Relaxed structures from a DFT study of HCl adsorbed on bare MgO(100)

They can include metastable forms and reference structures, such as a clean host or a free molecule. Learned potentials proposed many of the starting structures, and made any amorphous part.

A slab (ClHMg48O48), relaxed in r2SCAN+rVV10 with the first 32 atoms held:
98
Lattice="11.8655 0 0 0 11.8655 0 0 0 21" pbc="T T F"
O 1.464 1.476 5
O 4.431 1.476 5
O 7.397 1.476 5
O 10.364 1.476 5
Mg 2.948 2.96 5.04
Mg 5.915 2.96 5.04
Mg 8.881 2.96 5.04
Mg 11.847 2.96 5.04
O 1.464 4.442 5
O 4.431 4.442 5
O 7.397 4.442 5
O 10.364 4.442 5
Mg 2.948 5.926 5.04
Mg 5.915 5.926 5.04
Mg 8.881 5.926 5.04
Mg 11.847 5.926 5.04
O 1.464 7.408 5
O 4.431 7.408 5
O 7.397 7.408 5
O 10.364 7.408 5
Mg 2.948 8.892 5.04
Mg 5.915 8.892 5.04
Mg 8.881 8.892 5.04
Mg 11.847 8.892 5.04
O 1.464 10.375 5
O 4.431 10.375 5
O 7.397 10.375 5
O 10.364 10.375 5
Mg 2.948 11.859 5.04
Mg 5.915 11.859 5.04
Mg 8.881 11.859 5.04
Mg 11.847 11.859 5.04
Mg 1.466 1.474 7.127
Mg 4.419 1.471 7.135
Mg 7.403 1.484 7.113
Mg 10.367 1.479 7.12
O 2.945 2.962 7.117
O 5.918 2.96 7.114
O 8.881 2.961 7.116
O 11.843 2.963 7.115
Mg 1.462 4.44 7.12
Mg 4.43 4.439 7.116
Mg 7.399 4.44 7.119
Mg 10.365 4.441 7.117
O 2.948 5.929 7.118
O 5.916 5.929 7.119
O 8.882 5.925 7.116
O 11.845 5.925 7.116
Mg 1.457 7.403 7.114
Mg 4.43 7.405 7.125
Mg 7.407 7.4 7.113
Mg 10.366 7.407 7.119
O 2.964 8.899 7.136
O 5.905 8.901 7.136
O 8.877 8.891 7.119
O 11.846 8.888 7.114
Mg 1.47 10.388 7.135
Mg 4.419 10.387 7.087
Mg 7.401 10.376 7.125
Mg 10.368 10.376 7.116
O 2.959 11.848 7.148
O 5.908 11.843 7.137
O 8.877 11.858 7.118
O 11.844 11.861 7.117
Mg 5.973 0.062 9.208
O 1.433 1.508 9.226
O 4.445 1.48 9.202
O 7.412 1.487 9.23
O 10.358 1.476 9.233
Mg 2.948 2.97 9.206
Mg 5.911 2.967 9.2
Mg 8.884 2.961 9.202
Mg 11.842 2.964 9.204
O 1.465 4.448 9.233
O 4.431 4.444 9.232
O 7.397 4.442 9.234
O 10.363 4.444 9.235
Mg 2.946 5.912 9.202
Mg 5.914 5.908 9.202
Mg 8.887 5.92 9.201
Mg 11.845 5.922 9.202
O 1.454 7.394 9.23
O 4.432 7.41 9.242
O 7.413 7.394 9.234
O 10.365 7.409 9.234
Mg 2.879 8.833 9.209
Mg 5.985 8.821 9.198
Mg 8.899 8.893 9.202
Mg 11.84 8.896 9.2
O 1.461 10.361 9.203
O 7.397 10.375 9.242
O 10.362 10.375 9.231
Mg 8.895 11.86 9.202
Mg 11.836 11.858 9.206
O 4.509 10.297 9.323
Mg 2.851 0.09 9.391
H 4.296 10.511 10.285
Cl 3.415 11.391 11.74

A slab (ClHMg48O48), relaxed in r2SCAN+rVV10 with the first 32 atoms held:
98
Lattice="11.8655 0 0 0 11.8655 0 0 0 21" pbc="T T F"
O 1.464 1.476 5
O 4.431 1.476 5
O 7.397 1.476 5
O 10.364 1.476 5
Mg 2.948 2.96 5.04
Mg 5.915 2.96 5.04
Mg 8.881 2.96 5.04
Mg 11.847 2.96 5.04
O 1.464 4.442 5
O 4.431 4.442 5
O 7.397 4.442 5
O 10.364 4.442 5
Mg 2.948 5.926 5.04
Mg 5.915 5.926 5.04
Mg 8.881 5.926 5.04
Mg 11.847 5.926 5.04
O 1.464 7.408 5
O 4.431 7.408 5
O 7.397 7.408 5
O 10.364 7.408 5
Mg 2.948 8.892 5.04
Mg 5.915 8.892 5.04
Mg 8.881 8.892 5.04
Mg 11.847 8.892 5.04
O 1.464 10.375 5
O 4.431 10.375 5
O 7.397 10.375 5
O 10.364 10.375 5
Mg 2.948 11.859 5.04
Mg 5.915 11.859 5.04
Mg 8.881 11.859 5.04
Mg 11.847 11.859 5.04
Mg 1.463 1.478 7.127
Mg 4.428 1.474 7.119
Mg 7.392 1.468 7.113
Mg 10.376 1.482 7.135
O 2.951 2.957 7.117
O 5.918 2.96 7.118
O 8.887 2.975 7.137
O 11.836 2.97 7.148
Mg 1.459 4.43 7.135
Mg 4.427 4.441 7.116
Mg 7.394 4.441 7.125
Mg 10.376 4.43 7.088
O 2.948 5.929 7.114
O 5.918 5.927 7.119
O 8.89 5.916 7.136
O 11.831 5.919 7.137
Mg 1.472 7.414 7.113
Mg 4.429 7.41 7.119
Mg 7.388 7.418 7.112
Mg 10.365 7.412 7.125
O 2.949 8.893 7.116
O 5.913 8.893 7.116
O 8.879 8.888 7.119
O 11.846 8.888 7.118
Mg 1.467 10.378 7.119
Mg 4.43 10.377 7.116
Mg 7.396 10.377 7.119
Mg 10.365 10.379 7.116
O 2.951 11.855 7.115
O 5.914 11.857 7.116
O 8.877 11.858 7.114
O 11.849 11.855 7.117
O 1.496 1.444 9.226
O 4.436 1.476 9.233
O 7.383 1.465 9.23
O 10.35 1.472 9.202
Mg 8.822 2.89 9.208
Mg 2.959 2.959 9.206
Mg 5.9 2.957 9.202
O 4.433 4.443 9.232
O 7.398 4.443 9.242
O 1.468 4.456 9.203
Mg 2.955 5.922 9.2
Mg 5.896 5.925 9.202
Mg 0.051 5.985 9.208
Mg 8.81 5.996 9.198
O 1.476 7.424 9.23
O 4.43 7.409 9.234
O 7.382 7.424 9.234
O 10.363 7.408 9.242
Mg 2.95 8.896 9.201
Mg 5.908 8.898 9.201
Mg 8.881 8.91 9.202
Mg 11.849 8.906 9.202
O 1.465 10.37 9.233
O 4.432 10.374 9.235
O 7.398 10.376 9.234
O 10.364 10.373 9.231
Mg 11.847 11.848 9.206
Mg 2.953 11.853 9.203
Mg 5.911 11.856 9.201
Mg 8.884 11.851 9.199
O 10.286 4.52 9.323
Mg 0.078 2.862 9.391
H 10.499 4.307 10.285
Cl 11.38 3.425 11.74

A slab (ClHMg48O48), relaxed in r2SCAN+rVV10 with the first 32 atoms held:
98
Lattice="11.8655 0 0 0 11.8655 0 0 0 21" pbc="T T F"
O 1.464 1.476 5
O 4.431 1.476 5
O 7.397 1.476 5
O 10.364 1.476 5
Mg 2.948 2.96 5.04
Mg 5.915 2.96 5.04
Mg 8.881 2.96 5.04
Mg 11.847 2.96 5.04
O 1.464 4.442 5
O 4.431 4.442 5
O 7.397 4.442 5
O 10.364 4.442 5
Mg 2.948 5.926 5.04
Mg 5.915 5.926 5.04
Mg 8.881 5.926 5.04
Mg 11.847 5.926 5.04
O 1.464 7.408 5
O 4.431 7.408 5
O 7.397 7.408 5
O 10.364 7.408 5
Mg 2.948 8.892 5.04
Mg 5.915 8.892 5.04
Mg 8.881 8.892 5.04
Mg 11.847 8.892 5.04
O 1.464 10.375 5
O 4.431 10.375 5
O 7.397 10.375 5
O 10.364 10.375 5
Mg 2.948 11.859 5.04
Mg 5.915 11.859 5.04
Mg 8.881 11.859 5.04
Mg 11.847 11.859 5.04
Mg 1.466 1.478 7.128
Mg 4.419 1.482 7.135
Mg 7.403 1.468 7.113
Mg 10.367 1.474 7.12
O 2.959 2.97 7.148
O 5.908 2.975 7.137
O 8.877 2.96 7.118
O 11.844 2.957 7.117
Mg 1.47 4.43 7.136
Mg 4.419 4.431 7.087
Mg 7.401 4.441 7.125
Mg 10.368 4.441 7.116
O 2.964 5.919 7.137
O 5.905 5.916 7.136
O 8.877 5.927 7.119
O 11.846 5.929 7.114
Mg 1.457 7.414 7.113
Mg 4.43 7.412 7.125
Mg 7.407 7.418 7.112
Mg 10.366 7.41 7.119
O 2.948 8.889 7.118
O 5.916 8.888 7.119
O 8.882 8.893 7.116
O 11.845 8.893 7.116
Mg 1.462 10.378 7.119
Mg 4.43 10.379 7.115
Mg 7.399 10.377 7.119
Mg 10.365 10.377 7.117
O 2.945 11.855 7.117
O 5.918 11.858 7.114
O 8.881 11.857 7.116
O 11.843 11.855 7.115
O 1.433 1.444 9.226
O 4.445 1.472 9.203
O 7.412 1.465 9.23
O 10.359 1.476 9.233
Mg 5.973 2.89 9.209
Mg 8.895 2.958 9.202
Mg 11.836 2.96 9.206
O 7.397 4.443 9.242
O 10.362 4.443 9.232
O 1.461 4.456 9.203
Mg 8.899 5.925 9.202
Mg 11.84 5.922 9.2
Mg 2.879 5.985 9.209
Mg 5.985 5.997 9.198
O 1.454 7.424 9.23
O 4.432 7.408 9.242
O 7.413 7.424 9.234
O 10.364 7.409 9.234
Mg 2.946 8.906 9.202
Mg 5.914 8.91 9.202
Mg 8.887 8.898 9.201
Mg 11.845 8.896 9.201
O 1.465 10.37 9.233
O 4.431 10.373 9.231
O 7.397 10.376 9.234
O 10.363 10.374 9.235
Mg 2.948 11.848 9.206
Mg 5.911 11.851 9.2
Mg 8.884 11.856 9.201
Mg 11.842 11.853 9.203
O 4.509 4.52 9.324
Mg 2.851 2.863 9.392
H 4.296 4.308 10.286
Cl 3.415 3.427 11.741

A slab (ClHMg48O48), relaxed in r2SCAN+rVV10 with the first 32 atoms held:
98
Lattice="11.8655 0 0 0 11.8655 0 0 0 21" pbc="T T F"
O 1.464 1.476 5
O 4.431 1.476 5
O 7.397 1.476 5
O 10.364 1.476 5
Mg 2.948 2.96 5.04
Mg 5.915 2.96 5.04
Mg 8.881 2.96 5.04
Mg 11.847 2.96 5.04
O 1.464 4.442 5
O 4.431 4.442 5
O 7.397 4.442 5
O 10.364 4.442 5
Mg 2.948 5.926 5.04
Mg 5.915 5.926 5.04
Mg 8.881 5.926 5.04
Mg 11.847 5.926 5.04
O 1.464 7.408 5
O 4.431 7.408 5
O 7.397 7.408 5
O 10.364 7.408 5
Mg 2.948 8.892 5.04
Mg 5.915 8.892 5.04
Mg 8.881 8.892 5.04
Mg 11.847 8.892 5.04
O 1.464 10.375 5
O 4.431 10.375 5
O 7.397 10.375 5
O 10.364 10.375 5
Mg 2.948 11.859 5.04
Mg 5.915 11.859 5.04
Mg 8.881 11.859 5.04
Mg 11.847 11.859 5.04
O 2.941 0.009 7.136
O 11.858 0.004 7.148
Mg 1.453 1.464 7.087
Mg 4.434 1.475 7.125
Mg 7.401 1.475 7.116
Mg 10.37 1.464 7.135
O 2.938 2.95 7.136
O 5.911 2.961 7.12
O 8.88 2.963 7.114
O 11.863 2.953 7.137
Mg 1.464 4.446 7.125
Mg 7.399 4.444 7.119
Mg 10.356 4.448 7.114
Mg 4.44 4.452 7.112
O 2.949 5.922 7.119
O 5.915 5.926 7.117
O 8.879 5.926 7.116
O 11.847 5.922 7.118
Mg 1.464 7.413 7.116
Mg 4.433 7.411 7.119
Mg 7.399 7.41 7.117
Mg 10.361 7.412 7.12
O 2.952 8.891 7.114
O 5.915 8.89 7.116
O 8.877 8.888 7.115
O 11.845 8.889 7.117
Mg 1.452 10.381 7.135
Mg 4.436 10.367 7.113
Mg 7.4 10.373 7.119
Mg 10.366 10.377 7.127
O 5.911 11.859 7.118
O 8.878 11.856 7.117
O 4.43 1.477 9.242
O 7.395 1.476 9.232
O 10.36 1.49 9.203
Mg 3.019 3.03 9.198
Mg 5.932 2.959 9.202
Mg 8.873 2.956 9.2
Mg 11.778 3.018 9.209
O 1.465 4.441 9.243
O 7.398 4.442 9.235
O 4.446 4.458 9.234
O 10.353 4.457 9.23
Mg 2.947 5.944 9.202
Mg 5.92 5.932 9.201
Mg 8.879 5.929 9.202
Mg 11.845 5.939 9.202
O 1.465 7.407 9.232
O 4.431 7.41 9.234
O 7.396 7.408 9.235
O 10.364 7.404 9.233
Mg 2.944 8.884 9.199
Mg 5.918 8.89 9.201
Mg 8.876 8.887 9.203
Mg 11.847 8.881 9.206
O 10.332 10.344 9.226
O 1.479 10.371 9.202
O 4.446 10.364 9.23
O 7.392 10.375 9.233
Mg 3.007 11.789 9.208
Mg 5.928 11.857 9.202
Mg 8.87 11.859 9.206
O 1.542 1.554 9.322
Mg 11.751 11.762 9.391
H 1.33 1.341 10.285
Cl 0.451 0.459 11.74

A slab (ClHMg48O48), relaxed in r2SCAN+rVV10 with the first 32 atoms held:
98
Lattice="11.8655 0 0 0 11.8655 0 0 0 21" pbc="T T F"
O 1.464 1.476 5
O 4.431 1.476 5
O 7.397 1.476 5
O 10.364 1.476 5
Mg 2.948 2.96 5.04
Mg 5.915 2.96 5.04
Mg 8.881 2.96 5.04
Mg 11.847 2.96 5.04
O 1.464 4.442 5
O 4.431 4.442 5
O 7.397 4.442 5
O 10.364 4.442 5
Mg 2.948 5.926 5.04
Mg 5.915 5.926 5.04
Mg 8.881 5.926 5.04
Mg 11.847 5.926 5.04
O 1.464 7.408 5
O 4.431 7.408 5
O 7.397 7.408 5
O 10.364 7.408 5
Mg 2.948 8.892 5.04
Mg 5.915 8.892 5.04
Mg 8.881 8.892 5.04
Mg 11.847 8.892 5.04
O 1.464 10.375 5
O 4.431 10.375 5
O 7.397 10.375 5
O 10.364 10.375 5
Mg 2.948 11.859 5.04
Mg 5.915 11.859 5.04
Mg 8.881 11.859 5.04
Mg 11.847 11.859 5.04
Mg 1.463 1.474 7.127
Mg 4.428 1.479 7.119
Mg 7.392 1.484 7.114
Mg 10.376 1.47 7.136
O 2.951 2.963 7.115
O 5.914 2.961 7.116
O 8.877 2.96 7.114
O 11.849 2.962 7.117
Mg 1.467 4.439 7.119
Mg 4.43 4.441 7.117
Mg 7.396 4.44 7.119
Mg 10.365 4.439 7.116
O 2.949 5.925 7.116
O 5.913 5.925 7.117
O 8.879 5.929 7.119
O 11.846 5.929 7.118
Mg 1.472 7.403 7.113
Mg 4.429 7.407 7.119
Mg 7.388 7.4 7.112
Mg 10.365 7.405 7.125
O 2.948 8.888 7.114
O 5.918 8.891 7.119
O 8.89 8.901 7.136
O 11.831 8.898 7.137
Mg 1.459 10.388 7.135
Mg 4.427 10.376 7.115
Mg 7.394 10.376 7.125
Mg 10.376 10.387 7.088
O 8.887 11.843 7.136
O 11.836 11.848 7.148
O 2.951 11.861 7.117
O 5.918 11.858 7.118
Mg 8.822 0.062 9.209
O 1.496 1.507 9.226
O 4.436 1.476 9.233
O 7.383 1.487 9.23
O 10.35 1.48 9.203
Mg 2.953 2.964 9.203
Mg 5.91 2.961 9.202
Mg 8.884 2.967 9.2
Mg 11.847 2.97 9.206
O 1.465 4.448 9.233
O 4.432 4.444 9.235
O 7.398 4.442 9.234
O 10.364 4.444 9.232
Mg 2.95 5.922 9.201
Mg 5.908 5.92 9.201
Mg 8.881 5.908 9.202
Mg 11.849 5.912 9.202
O 1.476 7.394 9.23
O 4.43 7.409 9.234
O 7.382 7.394 9.234
O 10.363 7.409 9.243
Mg 0.051 8.833 9.208
Mg 8.81 8.821 9.198
Mg 2.955 8.896 9.2
Mg 5.896 8.893 9.202
O 1.468 10.361 9.203
O 4.433 10.375 9.231
O 7.398 10.374 9.242
Mg 2.959 11.858 9.205
Mg 5.901 11.86 9.202
O 10.287 10.297 9.32
Mg 0.078 0.089 9.391
H 10.499 10.51 10.283
Cl 11.37 11.385 11.74

A slab (ClHMg48O48), relaxed in r2SCAN+rVV10 with the first 32 atoms held:
98
Lattice="11.8655 0 0 0 11.8655 0 0 0 21" pbc="T T F"
O 1.464 1.476 5
O 4.431 1.476 5
O 7.397 1.476 5
O 10.364 1.476 5
Mg 2.948 2.96 5.04
Mg 5.915 2.96 5.04
Mg 8.881 2.96 5.04
Mg 11.847 2.96 5.04
O 1.464 4.442 5
O 4.431 4.442 5
O 7.397 4.442 5
O 10.364 4.442 5
Mg 2.948 5.926 5.04
Mg 5.915 5.926 5.04
Mg 8.881 5.926 5.04
Mg 11.847 5.926 5.04
O 1.464 7.408 5
O 4.431 7.408 5
O 7.397 7.408 5
O 10.364 7.408 5
Mg 2.948 8.892 5.04
Mg 5.915 8.892 5.04
Mg 8.881 8.892 5.04
Mg 11.847 8.892 5.04
O 1.464 10.375 5
O 4.431 10.375 5
O 7.397 10.375 5
O 10.364 10.375 5
Mg 2.948 11.859 5.04
Mg 5.915 11.859 5.04
Mg 8.881 11.859 5.04
Mg 11.847 11.859 5.04
O 2.939 0.002 7.136
O 11.863 -0.001 7.137
Mg 1.453 1.488 7.088
Mg 4.434 1.477 7.125
Mg 7.401 1.477 7.116
Mg 10.37 1.488 7.136
O 2.941 2.944 7.137
O 11.858 2.949 7.149
O 5.911 2.959 7.118
O 8.878 2.962 7.117
Mg 1.452 4.437 7.136
Mg 7.4 4.445 7.12
Mg 10.366 4.441 7.128
Mg 4.437 4.45 7.113
O 2.952 5.926 7.114
O 5.915 5.927 7.116
O 8.877 5.929 7.115
O 11.845 5.929 7.117
Mg 1.464 7.405 7.116
Mg 4.433 7.407 7.119
Mg 7.399 7.407 7.117
Mg 10.361 7.406 7.12
O 2.949 8.895 7.119
O 5.915 8.891 7.116
O 8.879 8.891 7.116
O 11.847 8.895 7.118
Mg 1.464 10.372 7.125
Mg 4.44 10.366 7.112
Mg 7.399 10.374 7.119
Mg 10.356 10.37 7.113
O 5.911 11.857 7.12
O 8.88 11.854 7.114
O 4.43 1.476 9.243
O 7.396 1.476 9.232
O 10.36 1.462 9.203
Mg 3.007 3.029 9.208
Mg 5.928 2.961 9.202
Mg 8.87 2.959 9.206
O 1.479 4.446 9.203
O 7.392 4.442 9.233
O 4.446 4.454 9.23
O 10.332 4.474 9.226
Mg 2.944 5.933 9.2
Mg 5.918 5.928 9.201
Mg 8.876 5.93 9.204
Mg 11.848 5.936 9.206
O 1.465 7.411 9.232
O 4.431 7.408 9.234
O 7.396 7.41 9.235
O 10.364 7.414 9.233
Mg 2.947 8.874 9.202
Mg 5.92 8.886 9.201
Mg 8.878 8.888 9.202
Mg 11.845 8.878 9.202
O 1.465 10.376 9.242
O 4.446 10.36 9.234
O 7.398 10.375 9.234
O 10.353 10.36 9.23
Mg 3.019 11.787 9.198
Mg 11.778 11.799 9.208
Mg 5.932 11.859 9.202
Mg 8.873 11.862 9.2
O 1.542 1.399 9.323
Mg 11.752 3.056 9.39
H 1.33 1.614 10.285
Cl 0.454 2.495 11.742
